Relaxed structures: Pm-3m TbHg(110) on Pm-3m Sc3InN(110)

3 cells of TbHg(110) on 2 of Sc3InN(110), with [1-11] along [1-10]; the film is strained by −1.6% and −1.6% in the plane and +1.5% along its normal. The learned potential PET-MAD placed the film on the substrate, for up to three pairs of terminations. DFT then relaxed up to 6 Å on each side of the interface, with the rest of the substrate held and the rest of the film rigid, and the same atoms of each slab alone.

The interface (15 Hg, 8 In, 8 N, 24 Sc and 15 Tb atoms), relaxed in r2SCAN+rVV10:
70
Lattice="0 6.2975 0 -8.9061 0 0 0 0 38.4" pbc="T T F"
Sc -6.685 1.7 6.938
Sc -2.232 1.7 6.938
Sc -4.456 6.151 8.101
Sc -0.003 6.151 8.101
N -6.685 0.075 8.219
N -2.232 0.075 8.219
In -4.457 3.009 8.292
In -0.004 3.009 8.292
Sc -6.681 4.596 9.6
Sc -2.228 4.596 9.6
Sc -6.679 1.475 9.882
Sc -2.227 1.475 9.882
N -6.683 3.134 11.346
Sc -4.455 3.146 11.348
N -2.23 3.134 11.346
Sc -0.003 3.146 11.348
In -4.455 6.247 11.331
In -0.002 6.247 11.331
Sc -6.679 1.574 12.902
Sc -2.227 1.574 12.902
Sc -6.679 4.723 12.902
Sc -2.227 4.723 12.902
Sc -8.904 0.008 14.482
In -4.458 3.133 14.481
In -0.002 3.135 14.463
N -6.678 6.296 14.469
Sc -4.457 6.294 14.494
N -2.231 6.287 14.477
Sc -6.673 4.73 16.023
Sc -2.231 4.681 16.002
Sc -6.674 1.532 16.121
Sc -2.255 1.521 16.101
N -6.702 3.197 17.525
Sc -8.891 3.083 17.562
N -2.24 3.167 17.584
In -8.879 6.277 17.61
Sc -4.508 3.11 17.67
In -4.485 6.256 17.707
Sc -2.143 4.775 19.041
Sc -6.774 4.453 19.203
Tb -2.212 1.742 19.474
Tb -7.687 1.076 20.674
Hg -4.761 2.773 20.687
Hg -0.062 3.747 20.88
Tb -4.57 5.853 21.083
Hg -1.624 6.135 21.502
Tb -6.179 3.402 23.289
Tb -3.102 1.707 23.404
Hg -0.079 2.025 23.435
Hg -6.197 0.261 23.62
Hg -3.225 4.729 23.647
Tb -0.116 5.175 23.699
Hg -1.686 0.24 26.192
Tb -7.623 1.29 26.192
Hg -4.655 2.339 26.192
Tb -1.686 3.389 26.192
Hg -7.623 4.439 26.192
Tb -4.655 5.488 26.192
Tb -3.173 1.283 28.826
Tb -6.142 3.382 28.826
Tb -0.204 5.481 28.826
Hg -6.145 0.245 28.871
Hg -0.208 2.345 28.871
Hg -3.177 4.444 28.871
Hg -1.696 0.239 31.503
Tb -7.634 1.291 31.495
Hg -4.665 2.338 31.503
Tb -1.696 3.39 31.495
Hg -7.634 4.437 31.503
Tb -4.665 5.489 31.495

The strained slab of Pm-3m TbHg(110) alone (15 Hg and 15 Tb atoms), relaxed in r2SCAN+rVV10:
30
Lattice="0 6.2975 0 -8.9061 0 0 0 0 24" pbc="T T F"
Tb -7.602 1.416 6.76
Tb -1.665 3.515 6.76
Tb -4.634 5.614 6.759
Hg -1.665 0.366 6.86
Hg -4.633 2.465 6.86
Hg -7.602 4.564 6.86
Hg -6.117 0.365 9.311
Hg -0.18 2.464 9.311
Hg -3.148 4.564 9.311
Tb -3.148 1.415 9.416
Tb -6.116 3.514 9.415
Tb -0.179 5.613 9.416
Hg -1.662 0.365 12.001
Tb -7.6 1.415 12.001
Hg -4.631 2.464 12.001
Tb -1.662 3.514 12.001
Hg -7.6 4.564 12.001
Tb -4.631 5.613 12.001
Tb -3.15 1.408 14.635
Tb -6.118 3.507 14.635
Tb -0.181 5.606 14.635
Hg -6.122 0.37 14.68
Hg -0.185 2.47 14.68
Hg -3.153 4.569 14.68
Hg -1.673 0.364 17.311
Tb -7.61 1.416 17.304
Hg -4.642 2.463 17.311
Tb -1.673 3.515 17.304
Hg -7.61 4.562 17.311
Tb -4.642 5.614 17.304
